Relaxed surfaces of Ti2ZrGe (P42/n)

Miller indices refer to the conventional cell with roughly a = 10.5 Å, c = 5.3 Å. A slab's termination, or an adsorbate's site, needn't be the most stable one. Unless it was free, the lattice is the bulk crystal's, which may come from another functional.

A (110) slab (16 Ge, 32 Ti and 16 Zr atoms), relaxed in r2SCAN:
64
Lattice="5.3715 0 0 0 14.858 0 0 0 28.2725" pbc="T T F"
Ge 0.243 1.922 7.8
Ge 5.128 9.351 7.8
Zr 2.886 1.362 7.856
Zr 2.485 8.79 7.855
Ti 4.158 4.024 7.986
Ti 1.213 11.453 7.985
Zr 0.109 6.625 8.084
Zr 5.262 14.054 8.083
Ge 2.803 6.176 8.519
Ge 2.567 13.606 8.519
Ti 1.472 3.912 9.16
Ti 3.899 11.341 9.16
Ti 1.358 0.734 10.135
Ti 4.012 8.163 10.135
Ti 4.277 2.337 10.265
Ti 1.094 9.765 10.265
Ti 4.262 5.109 10.575
Ti 1.108 12.538 10.575
Ti 1.334 6.698 10.664
Ti 4.036 14.128 10.664
Ti 1.543 3.512 11.844
Ti 3.827 10.941 11.844
Ge 2.874 1.23 12.224
Ge 2.496 8.659 12.224
Zr 0.149 0.878 12.804
Zr 5.221 8.307 12.804
Ge 0.181 5.515 12.889
Ge 5.19 12.944 12.889
Zr 2.82 6.089 13.239
Zr 2.551 13.518 13.239
Ti 1.317 10.864 13.35
Ti 4.054 3.435 13.35
Ti 1.317 3.994 14.923
Ti 4.054 11.423 14.922
Zr 2.551 1.34 15.033
Zr 2.82 8.769 15.033
Ge 5.19 1.914 15.384
Ge 0.181 9.343 15.383
Zr 5.221 6.551 15.469
Zr 0.149 13.98 15.468
Ge 2.496 6.199 16.049
Ge 2.874 13.628 16.049
Ti 3.827 3.917 16.429
Ti 1.543 11.346 16.428
Ti 4.036 0.73 17.608
Ti 1.334 8.16 17.608
Ti 1.108 2.32 17.698
Ti 4.262 9.749 17.697
Ti 1.094 5.093 18.007
Ti 4.277 12.521 18.007
Ti 4.012 6.695 18.138
Ti 1.358 14.124 18.137
Ti 3.899 3.517 19.113
Ti 1.472 10.946 19.112
Ge 2.567 1.252 19.754
Ge 2.803 8.682 19.754
Zr 5.262 0.804 20.189
Zr 0.109 8.233 20.189
Ti 1.213 3.405 20.287
Ti 4.158 10.834 20.287
Zr 2.485 6.068 20.417
Zr 2.886 13.496 20.416
Ge 5.128 5.507 20.473
Ge 0.243 12.936 20.473

A (101) slab (24 Ge, 48 Ti and 24 Zr atoms), relaxed in r2SCAN:
96
Lattice="10.5062 0 0 0 11.7997 0 0 0 29.0035" pbc="T T F"
Ge 3.035 2.245 7.591
Zr 8.146 7.413 7.826
Ti 8.362 11.002 7.956
Zr 1.022 0.435 8.276
Ti 3.454 4.89 8.324
Ge 5.577 6.544 8.342
Ti 0.647 3.316 8.475
Ti 5.947 9.282 8.546
Zr 4.226 11.704 8.573
Ge 10.154 5.713 8.759
Ti 5.538 2.441 8.887
Ti 0.366 8.273 9.025
Zr 7.538 4.64 9.095
Ti 8.58 1.718 9.398
Ge 2.224 10.045 9.501
Ti 3.556 7.674 9.73
Ge 8.35 9.134 9.774
Ti 7.032 11.457 10.248
Zr 2.913 2.793 10.314
Ti 10.124 10.884 10.409
Ti 4.83 5.022 10.54
Ti 1.722 5.786 10.501
Ge 0.404 1.641 10.576
Zr 6.313 7.58 10.886
Ge 4.815 0.848 10.994
Ti 9.653 3.89 10.985
Ti 4.503 9.897 11.061
Zr 9.423 6.978 11.151
Ti 6.775 2.6 11.504
Ge 7.366 5.154 11.745
Ti 1.502 8.638 11.749
Zr 2.284 11.763 11.73
Ti 8.957 1.099 12.317
Ge 3.099 4.635 12.479
Zr 8.224 9.765 12.499
Ti 3.723 7.208 12.674
Zr 1.04 2.788 13.043
Ti 6.019 11.728 13.141
Ti 0.733 5.822 13.191
Zr 4.174 2.209 13.33
Ge 5.645 8.976 13.256
Ti 5.603 4.826 13.641
Ge 10.154 8.119 13.664
Ti 0.367 10.738 13.681
Ti 8.678 4.041 13.805
Zr 7.569 6.986 13.874
Ti 3.471 10.147 14.231
Ge 2.138 0.659 14.473
Ge 8.369 11.567 14.53
Ti 7.036 2.078 14.773
Zr 2.938 5.239 15.129
Ti 1.829 8.184 15.198
Ti 10.14 1.488 15.322
Ge 0.352 4.107 15.339
Ti 4.903 7.4 15.362
Ge 4.862 3.249 15.747
Zr 6.333 10.017 15.673
Ti 9.774 6.403 15.812
Ti 4.488 0.498 15.862
Zr 9.466 9.438 15.959
Ti 6.784 5.018 16.329
Zr 2.283 2.461 16.504
Ge 7.408 7.59 16.524
Ti 1.55 11.126 16.686
Zr 8.223 0.462 17.273
Ti 9.004 3.587 17.254
Ge 3.141 7.071 17.257
Ti 3.732 9.625 17.499
Ti 6.004 2.328 17.942
Zr 1.084 5.247 17.852
Ti 0.854 8.335 18.017
Ge 5.691 11.378 18.009
Zr 4.193 4.645 18.117
Ge 10.102 10.584 18.426
Ti 8.785 6.439 18.502
Ti 5.676 7.203 18.462
Ti 0.383 1.341 18.593
Zr 7.594 9.432 18.689
Ti 3.474 0.768 18.755
Ge 2.156 3.091 19.229
Ti 6.951 4.552 19.272
Ge 8.282 2.18 19.502
Ti 1.926 10.507 19.604
Zr 2.969 7.586 19.908
Ti 10.14 3.952 19.979
Ti 4.968 9.785 20.116
Ge 0.352 6.512 20.244
Zr 6.281 0.522 20.43
Ti 4.559 2.943 20.457
Ti 9.86 8.909 20.527
Ge 4.929 5.681 20.661
Ti 7.052 7.336 20.679
Zr 9.485 11.79 20.726
Ti 2.147 1.222 21.046
Zr 2.36 4.812 21.177
Ge 7.472 9.98 21.412

A (121) slab (24 Ge, 48 Ti and 24 Zr atoms), relaxed in r2SCAN:
96
Lattice="11.7997 0 0 4.8904 14.2082 0 0 0 26.2767" pbc="T T F"
Ge 11.063 8.713 7.539
Zr 12.783 6.659 8.054
Ti 7.177 9.6 8.053
Ti 8.943 7.694 8.646
Zr 3.965 8.474 8.56
Ge 9.354 13.248 8.657
Ti 1.412 3.702 8.916
Ge 7.817 5.312 8.903
Ge 3.933 3.02 8.987
Zr 13.045 9.954 9.034
Ti 9.927 10.621 9.016
Zr 15.815 11.684 9.126
Ti 10.554 5.093 9.172
Ti 7.179 11.976 9.2
Ti 3.336 5.483 9.404
Ti 11.739 12.68 9.483
Zr 5.779 1.151 9.895
Ti 6.263 7.292 9.9
Ti 9.52 0.122 10.022
Ti 2.871 0.804 10.028
Zr 8.606 2.923 10.094
Ti 11.121 7.973 10.192
Ge 5.793 9.856 10.205
Ge 5.356 13.842 10.203
Ge 13.821 7.602 10.318
Zr 5.819 4.343 10.6
Ti 11.8 2.295 10.69
Ti 8.376 9.489 10.833
Ge 13.714 11.897 10.959
Ti 12.62 5.378 11.062
Zr 8.824 6.448 11.269
Ti 9.493 12.712 11.353
Ti 2.777 3.375 11.453
Zr 3.402 9.655 11.525
Ti 11.427 10.756 11.718
Ge 10.324 4.171 11.765
Ti 3.778 6.516 12.039
Zr 6.453 11.793 12.003
Ti 12.305 13.902 12.094
Ge 6.879 2.347 12.226
Ge 6.352 6.22 12.524
Ge 10.198 8.531 12.549
Zr 15.501 13.225 12.519
Ti 4.636 1.082 12.646
Zr 1.584 0.752 12.691
Ti 12.914 8.178 12.675
Ti 6.032 8.792 12.711
Ti 9.507 1.744 12.758
Ti 12.073 3.366 13.517
Ti 5.145 4.027 13.629
Zr 8.197 4.357 13.585
Ti 8.638 10.526 13.567
Ti 13.557 11.141 13.602
Ge 4.473 10.787 13.728
Zr 10.969 6.093 13.758
Ge 8.319 13.099 13.754
Ge 2.902 2.763 14.051
Ti 2.366 5.415 14.183
Ti 10.894 12.802 14.239
Zr 8.218 7.525 14.275
Ge 11.257 0.941 14.51
Ti 3.245 8.562 14.559
Ti 7.004 1.734 14.823
Zr 11.269 9.663 14.752
Ti 5.177 6.605 14.924
Zr 5.847 12.871 15.008
Ti 13.851 13.94 15.215
Ge 12.757 7.421 15.317
Ti 6.296 9.831 15.445
Ti 9.779 2.815 15.587
Zr 3.963 0.767 15.677
Ge 12.65 11.716 15.959
Ge 9.315 5.476 16.072
Ge 8.878 9.462 16.072
Ti 15.35 11.346 16.085
Zr 1.175 2.187 16.181
Ti 6.911 4.304 16.249
Ti 12.061 4.989 16.256
Zr 4.002 3.958 16.381
Ti 8.408 12.027 16.377
Ti 2.934 6.64 16.792
Ti 11.336 13.835 16.872
Ti 11.027 0.018 17.104
Ti 7.494 7.342 17.08
Zr 10.656 7.634 17.149
Zr 13.427 9.364 17.243
Ge 5.849 2.09 17.29
Ti 4.747 8.697 17.261
Ti 8.369 1.408 17.361
Ge 6.854 14.007 17.374
Ge 5.318 6.071 17.62
Ti 5.726 11.626 17.631
Zr 10.706 10.844 17.718
Ti 7.495 9.722 18.225
Zr 13.69 12.658 18.223
Ge 15.408 10.603 18.738

A (111) slab (24 Ge, 48 Ti and 24 Zr atoms), relaxed in r2SCAN:
96
Lattice="11.7997 0 0 2.4452 11.5435 0 0 0 27.255" pbc="T T F"
Zr 7.065 4.251 7.576
Zr 2.373 9.888 7.806
Ge 10.767 1.035 7.931
Ti 7.639 1.195 7.934
Ti 5.264 9.183 8.033
Ti 1.673 0.458 8.231
Ti 10 5.001 8.212
Ge 2.685 4.496 8.3
Ge 6.091 6.669 8.258
Ti 8.447 7.706 8.441
Zr 11.424 8.126 8.368
Zr 4.229 2.165 8.627
Ti 12.104 3.265 8.564
Ge 9.538 10.181 8.575
Ti 3.593 7.322 8.783
Ti 7.031 10.675 9.406
Ti 9.256 2.492 9.563
Ge 6.631 2.895 9.826
Ti 12.84 5.9 9.814
Zr 12 10.878 9.845
Zr 4.792 4.967 10.088
Ti 7.9 5.293 10.054
Ge 13.548 8.55 10.139
Ge 10.189 6.625 10.214
Ti 4.031 9.905 10.427
Ge 2.807 0.726 10.544
Ti 11.823 1.184 10.468
Ti 6.005 7.952 10.641
Ti 7.002 0.494 10.702
Zr 2.069 3.373 10.867
Ti 10.794 4.137 10.989
Zr 8.993 8.999 11.029
Zr 4.818 2.187 11.832
Ti 3.122 7.063 11.889
Zr 11.801 7.839 12.072
Ti 6.811 10.671 12.147
Ti 7.725 3.226 12.257
Ti 13.691 10.084 12.441
Ge 10.977 10.508 12.364
Ti 9.722 1.326 12.491
Ge 3.727 4.602 12.736
Ti 5.979 5.854 12.696
Zr 9.003 6.167 12.718
Ge 12.043 2.647 12.775
Zr 1.749 0.293 13.003
Ti 12.893 5.289 13.034
Ge 7.158 8.265 13.056
Ti 4.593 8.733 13.547
Ti 6.782 0.484 13.707
Ge 4.217 0.951 14.198
Ti 10.281 3.928 14.221
Zr 9.626 8.924 14.251
Zr 2.371 3.05 14.536
Ge 7.648 4.615 14.519
Ge 11.131 6.57 14.479
Ti 5.396 3.363 14.558
Ti 13.452 7.891 14.764
Ti 11.927 10.677 14.813
Ge 2.842 10.252 14.89
Ti 3.65 5.991 14.998
Ti 7.008 10.089 15.107
Zr 11.373 1.379 15.182
Ti 8.252 2.154 15.365
Zr 6.556 7.031 15.423
Zr 2.38 0.217 16.224
Ti 12.38 5.08 16.266
Zr 9.306 5.844 16.388
Ti 5.369 1.264 16.614
Ti 4.372 8.723 16.552
Ge 8.567 8.492 16.71
Ti 11.351 8.033 16.787
Ti 9.789 10.856 16.828
Ge 1.185 2.592 17.041
Ge 9.626 0.668 17.115
Ti 3.475 3.924 17.201
Zr 6.582 4.251 17.167
Ti 10.334 3.317 17.441
Ge 4.744 6.323 17.43
Zr 13.619 9.883 17.408
Ti 2.119 6.725 17.69
Ti 6.789 10.087 17.846
Ti 7.782 1.896 18.472
Zr 7.146 7.052 18.628
Ti 11.071 5.952 18.691
Ge 4.282 10.578 18.679
Ti 2.929 1.51 18.812
Zr 11.75 1.09 18.886
Ge 5.283 2.548 18.997
Ti 1.375 4.216 19.042
Ge 8.69 4.721 18.955
Ti 9.703 8.758 19.023
Ti 6.111 0.033 19.222
Ti 3.727 8.021 19.321
Ge 12.409 8.182 19.323
Zr 11.447 10.873 19.448
Zr 4.31 4.966 19.679

A (111) slab (24 Ge, 48 Ti and 24 Zr atoms), relaxed in r2SCAN:
96
Lattice="11.7997 0 0 2.4452 11.5435 0 0 0 27.8519" pbc="T T F"
Ge 9.02 4.948 7.904
Ti 11.561 4.239 8.039
Zr 0.259 1.163 8.123
Ti 3.372 8.051 8.121
Ge 12.522 8.52 8.228
Ge 4.386 10.512 8.205
Zr 7.155 6.968 8.292
Ti 10.202 7.272 8.433
Ge 5.178 2.677 8.515
Ti 2.467 2.976 8.726
Ti 4.095 0.276 8.931
Ti 9.65 2.668 9.023
Zr 4.422 5.335 8.969
Ti 8.439 9.68 8.992
Zr 11.432 10.958 9.115
Ti 12.988 6.117 9.357
Zr 7.166 4.136 9.858
Ti 5.596 9.021 10.012
Ti 6.763 1.122 10.101
Zr 2.42 9.803 10.115
Ti 10.245 5.276 10.379
Ti 1.923 0.525 10.518
Ge 10.949 0.889 10.531
Ti 12.165 3.254 10.591
Ge 6.134 6.536 10.85
Ti 8.391 7.829 10.813
Ge 2.677 4.62 10.9
Zr 11.439 8.197 10.869
Zr 4.206 2.268 11.108
Ti 3.495 7.25 11.091
Ge 9.643 10.319 11.205
Ti 7.039 10.735 11.62
Ti 9.232 2.468 11.868
Ge 6.654 2.915 12.264
Ti 12.733 5.914 12.35
Zr 12.059 10.88 12.395
Zr 4.8 5.012 12.642
Ti 7.847 5.329 12.648
Ge 13.603 8.539 12.605
Ge 10.107 6.627 12.66
Ge 2.815 0.678 12.973
Ti 11.869 1.084 12.996
Ti 4.087 9.843 12.951
Ti 6.044 7.898 13.154
Ti 6.99 0.53 13.277
Zr 2.017 3.336 13.313
Ti 10.689 4.132 13.464
Zr 8.999 9.038 13.539
Zr 4.82 2.16 14.312
Ti 3.129 7.067 14.387
Zr 11.802 7.862 14.539
Ti 6.829 10.668 14.575
Ti 7.775 3.3 14.697
Ti 9.732 1.355 14.901
Ti 13.749 10.114 14.855
Ge 11.004 10.52 14.879
Ge 12.015 2.66 15.246
Ge 3.712 4.572 15.191
Ti 5.972 5.87 15.204
Zr 9.019 6.187 15.21
Zr 1.76 0.318 15.456
Ti 12.886 5.285 15.501
Ge 7.165 8.283 15.587
Ti 4.587 8.73 15.983
Ti 6.78 0.463 16.231
Ge 4.176 0.879 16.647
Zr 9.613 8.93 16.743
Ti 10.324 3.949 16.762
Zr 2.38 3.001 16.982
Ti 5.428 3.37 17.039
Ge 7.686 4.662 17.002
Ge 11.142 6.578 16.952
Ti 13.453 7.944 17.261
Ge 2.87 10.309 17.32
Ti 11.896 10.673 17.333
Ti 3.574 5.922 17.472
Zr 11.399 1.395 17.737
Ti 8.222 2.177 17.839
Ti 7.056 10.077 17.75
Zr 6.653 7.063 17.993
Ti 12.631 5.081 18.495
Zr 2.386 0.24 18.736
Ti 4.169 8.53 18.828
Ti 5.381 1.518 18.859
Zr 9.397 5.864 18.883
Ti 9.724 10.922 18.921
Ti 11.352 8.223 19.126
Ge 8.641 8.521 19.336
Ti 3.617 3.927 19.419
Ge 9.433 0.687 19.647
Ge 1.297 2.679 19.623
Zr 6.664 4.231 19.56
Ti 10.447 3.148 19.731
Zr 13.56 10.035 19.728
Ti 2.258 6.959 19.813
Ge 4.799 6.251 19.947

A (301) slab (32 Ge, 64 Ti and 32 Zr atoms), relaxed in r2SCAN:
128
Lattice="10.5062 0 0 0 19.2367 0 0 0 27.1733" pbc="T T F"
Ge 10.178 17.129 7.498
Ge 2.942 13.429 8.19
Zr 7.664 16.28 8.179
Ti 0.591 14.843 8.253
Zr 6.156 0.456 8.377
Ti 5.807 5.463 8.383
Zr 8.16 3.166 8.551
Ge 4.948 9.407 8.644
Zr 9.375 0.157 8.748
Ti 6.823 11.322 8.841
Ti 1.567 1.856 8.912
Ge 2.283 6.477 8.873
Ti 7.168 8.145 8.872
Ti 1.657 18.019 8.951
Ti 5.566 14.148 9.057
Ge 8.484 5.778 9.18
Ti 0.554 4.559 9.259
Ge 5.557 2.925 9.44
Ti 10.375 7.639 9.4
Ti 4.971 17.341 9.361
Zr 0.904 12.07 9.551
Zr 2.374 9.121 9.782
Ti 8.545 13.84 9.783
Ti 9.002 10.142 9.941
Zr 4.133 11.788 10.043
Ti 3.465 4.458 10.127
Zr 2.909 15.31 10.136
Ti 3.762 1.093 10.238
Ti 4.49 7.197 10.19
Ti 9.653 16.603 10.205
Ge 7.402 18.069 10.203
Ge 10.051 2.347 10.435
Ge 0.367 14.386 10.889
Ti 6.082 9.685 11.023
Ti 0.704 0.106 11.085
Zr 7.486 1.513 11.073
Zr 6.36 5.044 11.063
Ge 3.106 17.943 11.135
Ti 6.752 15.698 11.195
Ti 1.573 6.451 11.519
Zr 8.27 7.646 11.474
Ti 7.064 12.45 11.498
Ti 1.768 3.147 11.725
Zr 9.428 4.658 11.696
Ge 4.825 13.888 11.657
Ge 2.145 11.013 11.855
Ti 0.402 9.087 11.975
Ti 5.611 18.704 12.01
Ti 4.868 2.666 12.219
Ti 10.16 12.14 12.227
Ge 8.369 10.244 12.436
Ge 5.657 7.377 12.544
Zr 1.019 16.646 12.478
Ti 8.667 18.117 12.563
Ti 3.478 8.872 12.731
Zr 2.283 13.589 12.74
Ti 8.937 14.756 12.698
Ti 3.77 5.526 12.95
Zr 4.207 16.259 13.038
Zr 2.943 0.571 13.135
Ti 9.725 1.949 13.15
Ge 7.382 3.324 13.104
Ti 4.459 11.612 13.205
Ge 10.166 6.819 13.377
Ge 0.341 18.94 13.797
Ti 0.782 4.573 14.024
Zr 7.564 5.951 14.039
Ti 6.047 14.147 13.969
Ge 3.124 3.198 14.07
Zr 6.3 9.499 14.135
Ti 6.736 0.996 14.224
Zr 8.224 12.17 14.434
Ti 7.028 16.886 14.443
Ti 1.57 11.003 14.475
Ti 1.839 7.64 14.611
Ge 4.849 18.382 14.63
Zr 9.487 9.112 14.696
Ge 2.137 15.514 14.738
Ti 0.346 13.619 14.946
Ti 5.638 3.855 14.955
Ti 4.895 7.055 15.164
Ti 10.104 16.672 15.199
Ge 8.361 14.745 15.319
Ti 8.739 3.375 15.45
Zr 1.078 1.863 15.478
Ge 5.682 11.871 15.517
Ti 8.934 0.072 15.655
Ti 3.443 13.309 15.676
Zr 2.236 18.112 15.7
Ge 7.4 7.816 16.039
Ti 3.755 10.061 15.979
Zr 4.146 1.477 16.111
Zr 3.02 5.009 16.101
Ti 9.802 6.416 16.089
Ti 4.424 16.073 16.15
Ge 10.14 11.372 16.284
Ge 0.456 4.174 16.739
Ti 6.744 5.429 16.936
Ti 7.04 2.064 17.047
Ge 3.104 7.69 16.971
Ti 0.854 9.155 16.969
Zr 7.598 10.448 17.038
Ti 6.015 18.561 16.984
Zr 6.374 13.97 17.131
Ti 1.504 15.618 17.233
Ti 1.962 11.919 17.391
Zr 8.132 16.637 17.392
Zr 9.603 13.689 17.623
Ge 4.95 3.597 17.734
Ti 5.535 8.418 17.813
Ti 0.13 18.122 17.774
Ti 9.951 1.962 17.913
Ge 2.022 0.744 17.994
Ti 4.941 11.609 18.117
Ti 8.85 7.74 18.223
Ge 8.222 0.045 18.301
Ti 8.939 4.666 18.261
Ti 3.682 14.437 18.332
Ti 3.339 17.614 18.301
Zr 1.131 6.364 18.426
Ge 5.558 16.351 18.53
Zr 2.347 3.356 18.623
Ti 4.7 1.059 18.791
Zr 4.351 6.065 18.797
Ti 9.917 10.916 18.92
Zr 2.843 9.48 18.994
Ge 7.566 12.329 18.984
Ge 0.328 8.63 19.676

A (310) slab (32 Ge, 64 Ti and 32 Zr atoms, net moment 11.7 μB), relaxed in r2SCAN:
128
Lattice="5.3715 0 0 0 33.2235 0 0 0 28.4936" pbc="T T F"
Ti 4.281 29.413 7.737
Ti 1.513 30.998 7.945
Zr 0.041 3.419 8.429
Ti 1.448 0.695 8.462
Zr 5.297 20.084 8.478
Ge 2.789 2.927 8.622
Ti 3.916 17.4 8.551
Ge 2.564 19.61 8.65
Ti 3.941 8.271 8.759
Ge 0.052 10.414 8.843
Ti 1.356 24.908 8.798
Ti 4.427 32.062 8.826
Ti 1.087 15.59 8.871
Ge 5.151 27.04 8.86
Zr 2.479 5.617 9.07
Zr 2.855 22.3 9.107
Ge 5.168 6.045 9.33
Zr 2.69 10.854 9.446
Ge 0.165 22.678 9.413
Zr 2.533 27.447 9.56
Ge 2.563 13.582 9.657
Zr 5.252 13.003 10.014
Ge 2.918 30.169 9.953
Ti 4.194 1.114 10.138
Ti 1.191 17.744 10.131
Ti 1.236 8.131 10.157
Ti 4.101 24.757 10.231
Zr 0.191 29.598 10.227
Ti 3.74 15.853 10.516
Ti 1.586 32.419 10.508
Ti 1.323 2.463 10.783
Ti 4.028 19.126 10.815
Ti 4.016 4.082 10.923
Ti 1.35 20.728 10.966
Ti 3.859 7.381 11.359
Ti 1.501 23.991 11.433
Zr 5.218 10.275 11.64
Ti 1.06 5.458 11.731
Ti 1.3 15.045 11.743
Zr 0.134 26.826 11.733
Ti 4.27 22.105 11.799
Ti 4.064 31.625 11.916
Ge 2.492 9.656 11.981
Ge 2.859 26.242 12.109
Zr 2.817 12.413 12.244
Ge 0.185 0.479 12.345
Ge 5.183 17.12 12.329
Zr 2.556 28.981 12.442
Ge 0.18 12.8 12.812
Zr 2.818 0.848 12.919
Zr 2.541 17.48 12.914
Ge 2.485 3.623 13.008
Ge 5.197 29.35 12.998
Ge 2.868 20.256 13.053
Ti 1.075 7.799 13.22
Zr 5.21 3.049 13.402
Ti 4.036 14.835 13.429
Zr 0.145 19.678 13.425
Ti 4.266 24.384 13.392
Ti 1.31 31.429 13.528
Ti 3.84 5.851 13.648
Ti 1.548 22.477 13.771
Ti 4.019 9.215 14.074
Ti 1.342 25.759 14.196
Ti 1.342 10.787 14.297
Ti 4.019 27.331 14.419
Ti 1.548 14.069 14.722
Ti 3.84 30.695 14.845
Ti 1.31 5.117 14.965
Zr 5.21 0.273 15.091
Ti 4.266 12.162 15.101
Zr 0.145 16.868 15.069
Ti 4.036 21.71 15.065
Ti 1.075 28.747 15.273
Ge 2.868 16.29 15.441
Ge 5.197 7.195 15.496
Ge 2.485 32.922 15.486
Zr 2.818 2.474 15.575
Zr 2.541 19.066 15.579
Ge 0.18 23.746 15.681
Ge 0.185 2.843 16.148
Zr 2.556 7.564 16.051
Ge 5.183 19.426 16.165
Zr 2.817 24.133 16.249
Ge 2.859 10.304 16.385
Ge 2.492 26.89 16.513
Ti 4.064 4.921 16.577
Ti 4.27 14.44 16.695
Zr 0.134 9.72 16.761
Ti 1.3 21.501 16.75
Ti 1.06 31.088 16.763
Zr 5.218 26.271 16.854
Ti 1.501 12.555 17.061
Ti 3.859 29.165 17.135
Ti 1.35 15.818 17.527
Ti 4.016 32.464 17.571
Ti 1.323 0.859 17.711
Ti 4.028 17.42 17.679
Ti 1.586 4.127 17.986
Ti 3.74 20.693 17.977
Zr 0.191 6.947 18.267
Ti 4.101 11.789 18.263
Ti 1.236 28.415 18.337
Ti 4.194 2.208 18.356
Ti 1.191 18.802 18.362
Ge 2.918 6.377 18.541
Zr 5.252 23.542 18.479
Ge 2.563 22.964 18.837
Zr 2.533 9.099 18.934
Zr 2.69 25.692 19.048
Ge 0.165 13.868 19.081
Ge 5.168 30.501 19.163
Zr 2.855 14.246 19.386
Zr 2.479 30.929 19.423
Ge 5.151 9.506 19.633
Ti 1.087 20.955 19.622
Ti 4.427 4.483 19.668
Ti 1.356 11.637 19.695
Ge 0.052 26.132 19.651
Ti 3.941 28.274 19.735
Ge 2.564 16.935 19.843
Ge 2.789 0.395 19.872
Ti 3.916 19.146 19.943
Ti 1.448 2.628 20.032
Zr 5.297 16.462 20.016
Zr 0.041 33.126 20.065
Ti 1.513 5.548 20.548
Ti 4.281 7.133 20.756

A (201) slab (24 Ge, 48 Ti and 24 Zr atoms), relaxed in r2SCAN with the first 38 atoms held:
96
Lattice="10.5062 0 0 0 15.0263 0 0 0 26.5186" pbc="T T F"
Zr 1.056 5.963 11.053
Zr 6.309 13.683 11.256
Ti 8.709 7.406 11.375
Ti 1.797 11.796 11.388
Zr 4.197 5.518 11.507
Zr 9.45 13.239 11.71
Ti 4.892 11.104 11.789
Ti 1.53 0.036 11.889
Zr 8.197 1.246 12.035
Ti 6.013 3.288 12.05
Zr 2.944 8.966 12.238
Ti 9.746 10.296 12.567
Ge 0.392 7.968 12.776
Ge 7.392 11.657 12.844
Ti 0.361 2.528 12.876
Ti 7.05 5.873 12.943
Ge 5.645 0.73 13.045
Ge 2.139 4.419 13.114
Ti 3.723 13.902 13.075
Ge 8.368 3.596 13.405
Ti 6.783 9.139 13.444
Ge 4.861 7.285 13.473
Ti 3.456 2.143 13.576
Ti 10.145 5.487 13.643
Ge 10.114 0.048 13.743
Ge 3.115 11.384 13.674
Ti 0.76 12.745 13.952
Zr 7.562 14.076 14.281
Ti 4.493 4.727 14.468
Zr 2.309 6.77 14.484
Ti 8.976 7.979 14.63
Ti 5.614 11.937 14.73
Zr 1.056 9.803 14.809
Zr 6.309 2.497 15.011
Ti 1.797 0.61 15.143
Ti 8.709 11.246 15.131
Zr 4.197 9.359 15.263
Zr 9.45 2.053 15.466
Zr 6.148 9.849 7.651
Ti 1.87 8.15 7.871
Zr 9.443 9.477 7.979
Ti 4.91 7.301 8.27
Zr 8.187 12.387 8.345
Ti 1.587 11.087 8.401
Zr 2.747 5.215 8.509
Ti 5.854 14.683 8.672
Ti 9.793 6.494 8.9
Ge 7.456 7.748 8.867
Ge 0.266 4.064 8.974
Ge 5.562 12.004 9.175
Ge 2.261 0.542 9.308
Ti 0.548 13.636 9.282
Ge 4.892 3.549 9.537
Ti 3.792 9.99 9.528
Ge 8.461 14.865 9.474
Ti 7.286 2.399 9.567
Ti 10.375 1.61 9.962
Ge 3.098 7.504 10.023
Ge 10.079 11.238 10.02
Ti 6.765 5.459 10.072
Ti 0.712 8.89 10.149
Ti 3.479 13.388 10.111
Zr 7.518 10.265 10.455
Zr 2.323 3.002 10.641
Ti 4.464 1.003 10.733
Ti 5.685 8.046 10.933
Ti 9.026 4.227 10.978
Ti 1.481 3.788 15.54
Ti 4.821 14.995 15.586
Ti 6.042 7.012 15.786
Zr 8.183 5.014 15.878
Zr 2.988 12.777 16.064
Ti 3.741 2.556 16.446
Ti 7.027 9.653 16.407
Ti 9.794 14.152 16.369
Ge 7.408 0.511 16.495
Ge 0.427 11.803 16.499
Ti 0.131 6.405 16.557
Ge 5.614 4.467 16.982
Ti 3.22 5.616 16.952
Ge 2.045 8.177 17.044
Ti 6.714 13.051 16.99
Ge 8.244 7.473 17.21
Ti 9.958 9.405 17.237
Ge 4.944 11.037 17.344
Ge 10.24 3.951 17.545
Ti 0.713 1.522 17.619
Ge 3.05 0.267 17.652
Ti 4.653 8.358 17.846
Zr 7.759 2.801 18.01
Ti 8.919 11.954 18.117
Ti 5.596 0.714 18.248
Zr 2.319 10.654 18.174
Zr 1.063 13.565 18.54
Ti 8.637 14.892 18.648
Zr 4.357 13.192 18.868

A (100) slab (8 Ge, 16 Ti and 8 Zr atoms), relaxed in r2SCAN:
32
Lattice="5.3715 0 0 0 10.5062 0 0 0 24.7842" pbc="T T F"
Ge 5.243 1.853 7.51
Ti 1.48 6.764 7.795
Zr 2.592 2.132 8.139
Ti 4.356 9.785 8.144
Ti 4.288 7.027 8.984
Ge 2.812 4.795 9.079
Zr 0.103 4.133 9.192
Ti 1.5 8.93 9.23
Ge 2.9 0.379 10.246
Zr 0.165 1.057 10.158
Ti 1.484 6.647 10.668
Ti 4.285 8.69 10.994
Zr 2.571 2.99 11.208
Ti 4.032 5.615 11.571
Ge 5.211 3.214 11.87
Ti 1.376 9.693 12.05
Ti 3.994 0.807 12.735
Ge 0.159 7.286 12.914
Ti 1.338 4.884 13.214
Zr 2.799 7.51 13.576
Ti 1.085 1.81 13.79
Ti 3.886 3.852 14.116
Ge 2.47 10.121 14.538
Zr 5.205 9.443 14.626
Ti 3.87 1.57 15.555
Zr 5.266 6.367 15.592
Ge 2.557 5.704 15.705
Ti 1.081 3.472 15.801
Ti 1.014 0.713 16.639
Zr 2.778 8.368 16.645
Ti 3.889 3.738 16.989
Ge 0.127 8.646 17.274
